Relaxed structures: R-3m KYS2(10-14) on P4mm BaTiO3(210)

3 cells of KYS2(10-14) on 3 of BaTiO3(210), with [3-2-1-1] along [1-21]; the film is strained by +4.0% and −0.7% in the plane and −0.5% along its normal. The learned potential PET-MAD placed the film on the substrate, for up to three pairs of terminations. DFT then relaxed up to 6 Å on each side of the interface, with the rest of the substrate held and the rest of the film rigid, and the same atoms of each slab alone.

The interface (33 Ba, 21 K, 99 O, 42 S, 33 Ti and 21 Y atoms), relaxed in r2SCAN+rVV10:
249
Lattice="4.0379 8.891 0 -8.0758 8.891 0 0 0 51.84" pbc="T T F"
O -6.112 10.038 6.593
O -2.075 10.038 6.593
O 1.963 10.038 6.593
Ba -4.065 5.435 6.726
Ba -0.027 5.435 6.726
Ba -4.065 14.326 6.726
O -0.069 2.899 7.382
O -6.101 7.042 7.447
O -2.063 7.042 7.447
O 1.975 7.042 7.447
O -4.107 11.79 7.382
O -0.069 11.79 7.382
Ti -1.983 2.573 7.57
Ti -6.021 11.464 7.57
Ti -1.983 11.464 7.57
Ba -8.064 8.911 8.025
Ba -4.026 8.911 8.025
Ba 0.012 8.911 8.025
O -2.083 4.552 8.181
O 1.955 4.552 8.181
O -2.083 13.443 8.181
O -4.114 6.265 9.188
Ti -1.991 6.312 9.157
O -0.076 6.265 9.188
Ti 2.047 6.312 9.157
O -6.102 10.701 9.232
O -2.064 10.701 9.232
O 1.974 10.701 9.232
O -4.114 15.156 9.188
Ti -1.991 15.203 9.157
Ba 0.009 3.605 10.127
O -6.122 8.04 10.075
O -2.084 8.04 10.075
O 1.954 8.04 10.075
Ba -4.029 12.496 10.127
Ba 0.009 12.496 10.127
O -0.099 0.886 10.955
O -2.067 5.321 10.994
O 1.971 5.321 10.994
Ti -5.961 9.75 10.993
O -4.137 9.777 10.955
Ti -1.923 9.75 10.993
O -0.099 9.777 10.955
Ti 2.115 9.75 10.993
O -2.067 14.212 10.994
O -2.064 2.667 11.864
Ba -4.025 7.113 11.864
Ba 0.013 7.113 11.864
O -6.101 11.558 11.864
O -2.064 11.558 11.864
Ba -4.025 16.004 11.864
Ti -1.951 4.446 12.753
O -0.085 4.445 12.753
O -6.101 8.891 12.753
O -2.063 8.891 12.753
O 1.974 8.891 12.753
Ti -5.989 13.336 12.753
O -4.123 13.336 12.753
Ti -1.951 13.336 12.753
O -0.085 13.336 12.753
Ba 0.013 1.778 13.642
O -2.063 6.224 13.642
O 1.974 6.224 13.642
Ba -4.025 10.669 13.642
Ba 0.013 10.669 13.642
O -2.064 15.115 13.642
O -2.063 3.556 14.531
Ti -5.989 8.002 14.531
O -4.123 8.002 14.531
Ti -1.951 8.002 14.531
O -0.085 8.002 14.531
Ti 2.087 8.002 14.531
O -6.101 12.447 14.531
O -2.064 12.447 14.531
O -4.123 16.893 14.531
Ba -4.025 5.335 15.42
Ba 0.013 5.335 15.42
O -6.101 9.78 15.42
O -2.063 9.78 15.42
O 1.974 9.78 15.42
Ba -4.025 14.226 15.42
Ti -1.951 2.667 16.309
O -0.085 2.667 16.309
O -6.101 7.113 16.309
O -2.063 7.113 16.309
O 1.974 7.113 16.309
Ti -5.989 11.558 16.309
O -4.123 11.558 16.309
Ti -1.951 11.558 16.309
O -0.085 11.558 16.309
O -2.063 4.446 17.199
O 1.974 4.445 17.199
Ba -8.063 8.891 17.199
Ba -4.025 8.891 17.199
Ba 0.013 8.891 17.199
O -2.064 13.336 17.199
O -4.123 6.224 18.088
Ti -1.951 6.224 18.088
O -0.085 6.224 18.088
Ti 2.087 6.224 18.088
O -6.101 10.669 18.088
O -2.063 10.669 18.088
O 1.974 10.669 18.088
O -4.123 15.115 18.088
Ti -1.951 15.115 18.088
Ba 0.013 3.556 18.977
O -6.101 8.002 18.977
O -2.063 8.002 18.977
O 1.974 8.002 18.977
Ba -4.025 12.447 18.977
Ba 0.013 12.447 18.977
O -0.085 0.889 19.866
O -2.064 5.335 19.866
O 1.974 5.335 19.866
Ti -5.989 9.78 19.866
O -4.123 9.78 19.866
Ti -1.951 9.78 19.866
O -0.085 9.78 19.866
Ti 2.087 9.78 19.866
O -2.064 14.225 19.866
O -2.07 2.719 20.74
Ba 0.035 7.135 20.775
Ba -4.038 7.157 20.771
O -6.1 11.592 20.812
O -2.073 11.566 20.776
Ba -4.036 16.065 20.818
O 1.963 8.943 21.535
Ti -1.922 4.431 21.58
O -6.124 8.962 21.59
O -2.057 8.968 21.649
Ti -5.979 13.395 21.594
Ti -1.94 13.424 21.623
O -0.084 4.423 21.684
O -4.139 13.328 21.706
O -0.1 13.342 21.672
Ba -0.024 10.593 22.402
Ba 0.012 1.659 22.528
Ba -4 10.628 22.465
O -2.054 15.087 22.503
O 1.934 6.142 22.555
O -2.07 6.222 22.564
O -4.133 8.062 23.334
O -2.074 3.536 23.366
O -0.061 7.934 23.365
Ti -1.9 7.926 23.461
O -4.188 16.807 23.477
Ti -5.952 7.98 23.622
O -2.042 12.483 23.564
Ti 2.01 7.821 23.677
O -6.078 12.425 23.701
O 1.937 9.639 24.205
Ba -3.971 5.494 24.3
O -6.18 9.783 24.419
Ba -0.144 5.201 24.496
Ba -4.006 14.339 24.459
O -1.861 9.837 24.62
Ti 1.71 11.312 24.836
O -6.003 6.985 25.07
O -2.139 7.307 25.116
Ti -5.681 11.384 25.112
Ti -1.877 11.522 25.128
O 1.865 6.865 25.231
O -0.008 11.894 25.237
O -3.884 11.767 25.43
O -1.018 2.898 25.802
K -7.905 8.983 26.561
Y -1.734 8.621 26.92
S 1.448 3.475 26.97
S -4.317 9.269 27.429
S -1.256 6.038 27.546
Y 1.409 6.427 27.524
K -5.077 6.319 27.599
S 1.05 9.034 27.642
S -1.526 11.729 27.605
S -4.028 14.727 27.747
Y -4.106 11.91 27.841
K -2.492 3.264 27.851
S 1.301 6.182 30.275
S -1.5 9.119 30.31
K 0.572 2.979 30.36
K -2.023 6.019 30.518
K -4.782 8.882 30.481
Y 1.221 8.927 30.46
S -4.182 12.089 30.463
Y -4.052 14.91 30.506
Y -1.415 11.789 30.569
S -1.298 14.581 30.639
S -4.04 17.632 30.613
S 1.335 11.677 30.709
S 1.324 8.946 33.25
S -1.368 11.909 33.25
S -4.06 14.873 33.25
K 0.734 5.776 33.411
K -1.958 8.74 33.411
K -4.65 11.703 33.411
Y 1.404 11.706 33.411
Y -1.288 14.669 33.411
Y -3.98 17.633 33.411
S 0.142 2.608 33.572
S -2.55 5.572 33.572
S -5.242 8.535 33.572
S 1.443 11.717 36.172
S -1.249 14.681 36.172
S -3.941 17.645 36.172
Y 0.177 2.623 36.334
Y -2.515 5.587 36.334
K 0.852 8.548 36.333
Y -5.207 8.55 36.334
K -1.84 11.511 36.333
K -4.532 14.475 36.333
S 0.26 5.38 36.495
S -2.432 8.343 36.495
S -5.124 11.307 36.495
S 0.215 2.635 39.095
S -2.476 5.598 39.095
S -5.168 8.562 39.095
Y 0.295 5.395 39.256
Y -2.397 8.358 39.256
K 3.663 8.356 39.256
Y -5.089 11.322 39.256
K 0.971 11.319 39.256
K -1.721 14.283 39.256
S 0.379 8.151 39.417
S -2.313 11.115 39.417
S -5.005 14.079 39.417
S 0.331 5.417 42.033
S -2.361 8.38 42.033
S -5.053 11.344 42.033
K -0.235 2.274 42.189
K -2.926 5.238 42.189
S 3.182 7.982 42.246
K -5.618 8.202 42.189
Y 0.387 8.163 42.193
S 0.49 10.946 42.246
Y -2.305 11.126 42.193
S -2.202 13.91 42.246
Y -4.997 14.09 42.193
Y 3.3 8.083 44.883
S 0.507 8.263 44.933
Y 0.608 11.047 44.883
S -2.185 11.227 44.933
Y -2.084 14.011 44.883
S -4.877 14.191 44.933
S -0.77 1.86 45.244
S -3.461 4.824 45.244
K -0.134 5.054 45.226
S -6.153 7.787 45.244
K -2.826 8.018 45.226
K -5.518 10.982 45.226

The strained slab of R-3m KYS2(10-14) alone (21 K, 42 S and 21 Y atoms), relaxed in r2SCAN+rVV10:
84
Lattice="4.0379 8.891 0 -8.0758 8.891 0 0 0 32" pbc="T T F"
S -1.408 1.883 7.094
S -4.1 4.846 7.095
K 1.989 7.569 7.088
S -6.792 7.81 7.094
K -0.702 10.533 7.089
K -3.393 13.493 7.092
S 1.347 4.364 7.396
S -1.345 7.328 7.396
S -4.037 10.291 7.396
Y -1.438 4.553 7.46
Y -4.13 7.516 7.46
Y -6.822 10.48 7.46
Y 1.475 4.473 10.146
S -1.317 4.655 10.09
Y -1.217 7.437 10.147
S -4.009 7.619 10.09
Y -3.909 10.4 10.146
S -6.701 10.582 10.09
K 2.089 10.359 10.152
K -0.602 13.322 10.154
K -3.296 16.287 10.153
S 1.53 7.216 10.295
S -1.162 10.179 10.295
S -3.854 13.143 10.295
S 1.483 4.481 12.918
S -1.209 7.444 12.918
S -3.901 10.408 12.918
K -1.8 4.275 13.079
K -4.492 7.238 13.079
Y 1.563 7.241 13.079
K -7.184 10.202 13.079
Y -1.129 10.205 13.079
Y -3.821 13.168 13.079
S 1.646 9.998 13.24
S -1.046 12.961 13.24
S -3.738 15.925 13.24
S 1.601 7.253 15.84
S -1.09 10.216 15.84
S -3.782 13.18 15.84
K 1.011 4.083 16.001
K -1.681 7.046 16.001
K -4.373 10.01 16.001
Y 1.681 10.013 16.001
Y -1.011 12.976 16.001
Y -3.702 15.94 16.001
S -2.273 3.878 16.162
S -4.965 6.842 16.162
S -7.657 9.806 16.162
S 1.72 10.024 18.762
S -0.972 12.988 18.762
S -3.664 15.952 18.762
Y -2.238 3.893 18.924
Y -4.93 6.857 18.924
K 1.129 6.854 18.923
Y -7.622 9.821 18.924
K -1.563 9.818 18.923
K -4.255 12.782 18.923
S 0.537 3.686 19.085
S -2.155 6.65 19.085
S -4.846 9.614 19.085
S -2.203 3.915 21.701
S -4.894 6.879 21.701
S -7.587 9.843 21.701
Y 0.545 3.698 21.86
S 0.649 6.481 21.914
Y -2.147 6.662 21.86
S -2.043 9.445 21.914
Y -4.838 9.625 21.86
K 1.27 9.664 21.856
S -4.735 12.408 21.914
K -1.422 12.628 21.856
K -4.114 15.591 21.856
S 0.666 3.798 24.6
Y 0.767 6.582 24.55
S -2.026 6.762 24.6
Y -1.925 9.546 24.55
S -4.718 9.726 24.6
Y -4.617 12.509 24.55
K 0.024 0.589 24.893
K -2.667 3.553 24.893
K -5.359 6.517 24.893
S 0.735 9.25 24.912
S -1.957 12.213 24.912
S -4.649 15.177 24.912

The interface (33 Ba, 21 K, 99 O, 42 S, 33 Ti and 21 Y atoms), relaxed in r2SCAN+rVV10:
249
Lattice="4.0379 8.891 0 -8.0758 8.891 0 0 0 53.76" pbc="T T F"
O -0.16 2.6 7.236
O -4.198 11.491 7.236
O -0.16 11.491 7.236
Ti -1.98 2.871 7.668
O -6.081 7.292 7.68
O -2.043 7.292 7.68
O 1.995 7.291 7.68
Ti -6.018 11.762 7.668
Ti -1.981 11.762 7.668
Ba -4.046 8.812 8.317
Ba -0.008 8.812 8.317
Ba -4.046 17.703 8.317
O -2.063 4.438 8.415
O 1.975 4.438 8.415
O -2.063 13.329 8.415
Ti -1.955 6.333 9.125
Ti 2.083 6.333 9.125
O -6.124 10.672 9.07
O -2.086 10.672 9.07
O 1.952 10.672 9.07
Ti -1.955 15.224 9.125
O -4.13 6.262 9.35
O -0.093 6.262 9.35
O -4.13 15.153 9.35
O -6.126 8.058 10.227
O -2.088 8.058 10.227
O 1.95 8.058 10.227
Ba 0.005 3.646 10.257
Ba -4.033 12.537 10.257
Ba 0.005 12.537 10.257
O -0.107 0.906 11.021
O -4.145 9.797 11.021
O -0.107 9.797 11.021
O -2.07 5.273 11.171
O 1.968 5.273 11.171
Ti -5.981 9.711 11.158
Ti -1.943 9.711 11.158
Ti 2.094 9.711 11.158
O -2.07 14.164 11.171
O -2.077 2.625 11.944
Ba -4.027 7.054 11.939
Ba 0.011 7.054 11.939
O -6.115 11.516 11.944
O -2.077 11.516 11.944
Ba -4.027 15.945 11.939
Ti -1.951 4.446 12.871
O -0.085 4.445 12.871
O -6.101 8.891 12.871
O -2.063 8.891 12.871
O 1.974 8.891 12.871
Ti -5.989 13.336 12.871
O -4.123 13.336 12.871
Ti -1.951 13.336 12.871
O -0.085 13.336 12.871
Ba 0.013 1.778 13.761
O -2.063 6.224 13.761
O 1.974 6.224 13.761
Ba -4.025 10.669 13.761
Ba 0.013 10.669 13.761
O -2.064 15.115 13.761
O -2.063 3.556 14.65
Ti -5.989 8.002 14.65
O -4.123 8.002 14.65
Ti -1.951 8.002 14.65
O -0.085 8.002 14.65
Ti 2.087 8.002 14.65
O -6.101 12.447 14.65
O -2.064 12.447 14.65
O -4.123 16.893 14.65
Ba -4.025 5.335 15.539
Ba 0.013 5.335 15.539
O -6.101 9.78 15.539
O -2.063 9.78 15.539
O 1.974 9.78 15.539
Ba -4.025 14.226 15.539
Ti -1.951 2.667 16.428
O -0.085 2.667 16.428
O -6.101 7.113 16.428
O -2.063 7.113 16.428
O 1.974 7.113 16.428
Ti -5.989 11.558 16.428
O -4.123 11.558 16.428
Ti -1.951 11.558 16.428
O -0.085 11.558 16.428
O -2.063 4.446 17.317
O 1.974 4.445 17.317
Ba -8.063 8.891 17.317
Ba -4.025 8.891 17.317
Ba 0.013 8.891 17.317
O -2.064 13.336 17.317
O -4.123 6.224 18.206
Ti -1.951 6.224 18.206
O -0.085 6.224 18.206
Ti 2.087 6.224 18.206
O -6.101 10.669 18.206
O -2.063 10.669 18.206
O 1.974 10.669 18.206
O -4.123 15.115 18.206
Ti -1.951 15.115 18.206
Ba 0.013 3.556 19.095
O -6.101 8.002 19.095
O -2.063 8.002 19.095
O 1.974 8.002 19.095
Ba -4.025 12.447 19.095
Ba 0.013 12.447 19.095
O -0.085 0.889 19.984
O -2.064 5.335 19.984
O 1.974 5.335 19.984
Ti -5.989 9.78 19.984
O -4.123 9.78 19.984
Ti -1.951 9.78 19.984
O -0.085 9.78 19.984
Ti 2.087 9.78 19.984
O -2.064 14.225 19.984
O -2.074 2.696 20.897
Ba -4.01 7.137 20.87
Ba 0.011 7.142 20.892
O -6.108 11.586 20.92
O -2.061 11.598 20.867
Ba -4.047 16.013 20.869
Ti -1.966 4.49 21.735
O -6.106 8.898 21.684
O 1.964 8.944 21.741
O -2.065 8.958 21.73
Ti -1.887 13.345 21.708
O -0.072 13.348 21.745
O -0.129 4.449 21.82
Ti -5.98 13.338 21.79
O -4.143 13.347 21.825
Ba -0.031 1.74 22.587
O 1.937 6.247 22.642
Ba -4.012 10.641 22.593
O -2.083 15.087 22.623
O -2.06 6.215 22.657
Ba 0.027 10.632 22.654
Ti -5.969 7.856 23.499
O -4.091 7.995 23.497
O -1.999 12.457 23.523
O -4.137 16.863 23.516
O -2.137 3.586 23.647
Ti -2.023 7.917 23.613
Ti 2.061 7.908 23.596
O -0.091 8.022 23.563
O -6.133 12.587 23.637
O -6.11 9.762 24.261
Ba -0.042 5.345 24.523
Ba -3.982 14.193 24.508
O -2.122 9.737 24.613
O 1.974 9.765 24.587
Ba -4.027 5.319 25.089
O -0.045 2.617 25.192
Ti -1.911 2.724 25.244
O -6.062 7.223 25.197
Ti -6.057 11.313 25.16
O -4.197 11.467 25.233
Ti -1.964 11.637 25.158
O 1.954 7.121 25.282
O -2.079 7.171 25.257
O -0.089 11.42 25.47
Ba -0.024 8.793 26.093
Ba -4.129 8.923 26.133
Ba -4.02 17.67 26.091
O -2.263 13.003 26.219
O -1.855 4.226 26.379
O -6.221 10.558 26.843
S -1.486 1.643 28.43
Y -1.5 4.47 28.508
K -3.329 13.415 28.564
S -4.142 4.903 28.753
S -6.71 7.773 28.783
S 1.315 4.403 28.933
S -1.344 7.387 28.893
K 2.022 7.377 28.945
Y -6.668 10.57 28.921
K -0.747 10.78 28.925
S -3.879 10.205 29.107
Y -4.088 7.448 29.337
S -1.31 4.638 31.55
Y 1.417 4.423 31.743
K 2.154 10.377 31.692
S -6.657 10.581 31.69
Y -1.164 7.361 31.78
Y -3.889 10.428 31.834
K -0.539 13.294 31.823
K -3.277 16.284 31.816
S 1.554 7.193 31.943
S -3.953 7.598 31.869
S -3.848 13.141 31.913
S -1.123 10.144 31.951
S 1.509 4.468 34.552
S -1.183 7.431 34.552
S -3.875 10.395 34.552
K -1.774 4.261 34.713
K -4.466 7.225 34.713
Y 1.589 7.228 34.713
K -7.158 10.189 34.713
Y -1.103 10.191 34.713
Y -3.795 13.155 34.713
S 1.672 9.984 34.874
S -1.02 12.948 34.874
S -3.712 15.912 34.874
S 1.628 7.239 37.474
S -1.064 10.203 37.474
S -3.756 13.167 37.474
K 1.037 4.069 37.635
K -1.655 7.033 37.635
K -4.347 9.997 37.635
Y 1.708 9.999 37.636
Y -0.985 12.963 37.636
Y -3.676 15.927 37.636
S -2.247 3.865 37.797
S -4.939 6.829 37.797
S -7.631 9.792 37.797
S 1.746 10.011 40.397
S -0.946 12.975 40.397
S -3.638 15.938 40.397
Y -2.212 3.88 40.558
Y -4.904 6.844 40.558
K 1.155 6.841 40.558
Y -7.596 9.807 40.558
K -1.537 9.805 40.558
K -4.229 12.768 40.558
S 0.563 3.673 40.719
S -2.129 6.637 40.719
S -4.821 9.6 40.719
S -2.177 3.902 43.335
S -4.869 6.866 43.335
S -7.561 9.829 43.335
Y 0.571 3.684 43.495
S 0.675 6.468 43.548
Y -2.121 6.648 43.495
S -2.017 9.431 43.548
Y -4.812 9.612 43.495
K 1.296 9.651 43.491
S -4.709 12.395 43.548
K -1.396 12.614 43.491
K -4.088 15.578 43.491
S 0.692 3.785 46.234
Y 0.793 6.569 46.185
S -2 6.749 46.234
Y -1.899 9.532 46.185
S -4.692 9.713 46.234
Y -4.591 12.496 46.185
K 0.05 0.576 46.528
K -2.641 3.54 46.528
K -5.333 6.503 46.528
S 0.761 9.236 46.546
S -1.931 12.2 46.546
S -4.623 15.164 46.546
